Relaxed surfaces of WCr2O6 (P42/mnm)

Miller indices refer to the conventional cell with roughly a = 4.6 Å, c = 8.9 Å. A slab's termination, or an adsorbate's site, needn't be the most stable one. Unless it was free, the lattice is the bulk crystal's, which may come from another functional.

A (100) slab with O2H added as an adsorbate (16 Cr, 1 H, 50 O and 8 W atoms, net moment 1 μB), relaxed in r2SCAN+U with the first 24 atoms held:
75
Lattice="-9.1744 0 0 -4.5872 -8.8923 0 0 0 23.4653" pbc="T T F"
O -8.47 -7.498 6.068
O -3.883 -7.497 6.068
O -8.506 -4.445 6.091
O -3.919 -4.445 6.09
O -8.475 -1.393 6.065
O -3.889 -1.393 6.065
Cr -9.112 -5.877 7.051
Cr -4.525 -5.877 7.051
Cr -9.113 -3.013 7.051
Cr -4.526 -3.013 7.05
W -8.961 0.001 7.101
W -4.373 0.001 7.101
O -10.159 -7.509 7.835
O -5.572 -7.509 7.835
O -5.57 -1.382 7.839
O -0.983 -1.382 7.838
O -10.15 -4.446 7.913
O -5.563 -4.446 7.914
O -7.788 -5.884 8.462
O -3.201 -5.884 8.462
O -7.788 -3.007 8.461
O -3.201 -3.007 8.461
O -7.761 0 8.458
O -3.174 0 8.458
Cr -11.381 -7.412 9.324
Cr -6.795 -7.406 9.327
W -11.434 -4.444 9.319
W -6.844 -4.443 9.329
Cr -6.794 -1.485 9.327
Cr -2.213 -1.482 9.332
O -5.88 -8.891 10.24
O -10.501 -5.867 10.189
O -5.908 -5.867 10.194
O -10.496 -3.022 10.186
O -5.912 -3.031 10.2
O -5.866 -0.007 10.208
O -8.181 -4.445 10.744
O -3.589 -4.443 10.723
O -12.786 -7.496 10.763
O -8.204 -7.455 10.774
O -8.193 -1.41 10.79
O -3.614 -1.425 10.775
W -9.136 -8.868 11.633
Cr -9.125 -5.914 11.644
Cr -4.472 -5.946 11.613
Cr -9.113 -2.96 11.632
Cr -4.476 -2.963 11.651
W -9.14 -0.003 11.656
O -10.105 -7.485 12.482
O -5.471 -7.443 12.519
O -5.433 -4.472 12.525
O -10.061 -4.408 12.512
O -5.482 -1.439 12.503
O -0.913 -1.441 12.511
O -3.112 -5.87 12.967
O -3.257 -0.001 13.041
O -7.849 -5.814 13.105
O -3.261 -3.084 13.13
O -7.856 -3.037 13.118
O -7.872 -0.003 13.102
W -6.685 -4.443 13.825
Cr -6.809 -7.482 13.928
W -11.243 -4.525 13.92
Cr -2.253 -1.469 13.907
Cr -6.812 -1.447 13.872
Cr -11.439 -7.45 14.035
O -10.431 -5.919 14.726
O -10.676 -8.833 14.787
O -6.211 -5.801 14.942
O -10.764 -3.085 14.899
O -6.169 -3.045 14.864
O -1.67 -0.02 14.891
O -12.763 -6.997 15.211
O -3.622 -5.598 15.521
H -4.609 -5.494 15.496

A (100) slab (16 Cr, 48 O and 8 W atoms), relaxed in r2SCAN+U with the first 24 atoms held:
72
Lattice="-9.1744 0 0 -4.5872 -8.8923 0 0 0 23.4653" pbc="T T F"
O -8.47 -7.498 6.068
O -3.883 -7.497 6.068
O -8.506 -4.445 6.091
O -3.919 -4.445 6.09
O -8.475 -1.393 6.065
O -3.889 -1.393 6.065
Cr -9.112 -5.877 7.051
Cr -4.525 -5.877 7.051
Cr -9.113 -3.013 7.051
Cr -4.526 -3.013 7.05
W -8.961 0.001 7.101
W -4.373 0.001 7.101
O -10.159 -7.509 7.835
O -5.572 -7.509 7.835
O -5.57 -1.382 7.839
O -0.983 -1.382 7.838
O -10.15 -4.446 7.913
O -5.563 -4.446 7.914
O -7.788 -5.884 8.462
O -3.201 -5.884 8.462
O -7.788 -3.007 8.461
O -3.201 -3.007 8.461
O -7.761 0 8.458
O -3.174 0 8.458
Cr -11.383 -7.408 9.326
Cr -6.796 -7.408 9.326
W -11.431 -4.445 9.324
W -6.844 -4.445 9.325
Cr -6.796 -1.484 9.327
Cr -2.209 -1.483 9.326
O -10.493 -5.867 10.187
O -5.906 -5.867 10.187
O -10.493 -3.026 10.189
O -5.906 -3.026 10.189
O -5.874 0 10.22
O -1.287 0 10.22
O -8.167 -4.446 10.745
O -3.58 -4.446 10.744
O -12.787 -7.472 10.776
O -8.2 -7.472 10.775
O -8.2 -1.421 10.777
O -3.613 -1.421 10.777
Cr -9.09 -5.93 11.639
Cr -4.503 -5.93 11.639
Cr -9.089 -2.962 11.639
Cr -4.502 -2.962 11.639
W -9.138 0.001 11.641
W -4.55 0.001 11.64
O -10.082 -7.453 12.502
O -5.494 -7.453 12.503
O -10.055 -4.446 12.506
O -5.468 -4.446 12.506
O -5.495 -1.437 12.502
O -0.908 -1.437 12.503
O -7.865 -5.828 13.127
O -3.278 -5.828 13.127
O -7.867 -3.063 13.131
O -3.279 -3.063 13.128
O -7.857 0 13.052
O -3.269 0 13.051
Cr -11.406 -7.46 13.914
Cr -6.82 -7.46 13.914
W -11.254 -4.445 13.863
W -6.667 -4.446 13.864
Cr -6.819 -1.431 13.914
Cr -2.232 -1.431 13.914
O -10.798 -8.891 14.873
O -6.214 -8.891 14.874
O -10.769 -5.839 14.898
O -6.182 -5.84 14.9
O -6.176 -3.052 14.896
O -1.59 -3.052 14.897
